Computed properties of Mg4Bi2Se (P4/mmm)

This crystal was derived from Mg4As2Se (P4/mmm; itself a randomly generated crystal) by replacing As by Bi.

Method
Our DFT code relaxed the cell in LDA, with our DFT code's soft PAW datasets, plane waves to 420 eV, Gaussian smearing of 0.1 eV. A copy was also relaxed with the machine-learned potential PET-OMat-S and PBEsol (VASP).

Computing times, on virtual CPUs of a shared Intel Xeon (Granite Rapids) server
Method | k-points | One run
LDA (our DFT code) | 7×7×7 | 76 s on 1 CPU
PBEsol (VASP) | 7×7×7 | not given
r2SCAN (VASP) | 7×7×7 | not given
PET-OMat-S | n/a | under 1 s on 1 CPU
One run is the wall time to compute the 7-atom cell from scratch, at fixed geometry with those k-points, plus any analysis of its bands, orbitals and charges, which differs between methods.

A machine-learned potential finds that this structure, once disturbed, distorts and gains at least 99 meV per atom. The density of states is a broadened average over interpolated bands, and can be 20% or more from the value at the Fermi level itself.

Structure
{"space_group": "P4/mmm (No. 123)", "abc_angstrom": [5.768, 5.768, 5.678], "angles": [90, 90, 90], "sites": [["Mg", "2f", 0, 0.5, 0], ["Mg", "1d", 0.5, 0.5, 0.5], ["Mg", "1b", 0, 0, 0.5], ["Bi", "2e", 0, 0.5, 0.5], ["Se", "1c", 0.5, 0.5, 0]]}

Stability
At 0 K, LDA finds it unstable, with imaginary vibration at the zone centre (down to 69i cm⁻¹).

Properties
Method | Formation energy (eV/atom) | Volume per atom (Å³) | Density of states at E_F (states/eV per atom) | Highest phonon at Γ (cm⁻¹)
LDA | −0.263 | 26.98 | 0.37 | 266
PET-OMat-S | −0.198 | 29.10 | n/a | 268
PBEsol | −0.228 | 27.96 | 0.38 | n/a

It has no band gap in LDA, and the states at the Fermi level are mainly Bi p.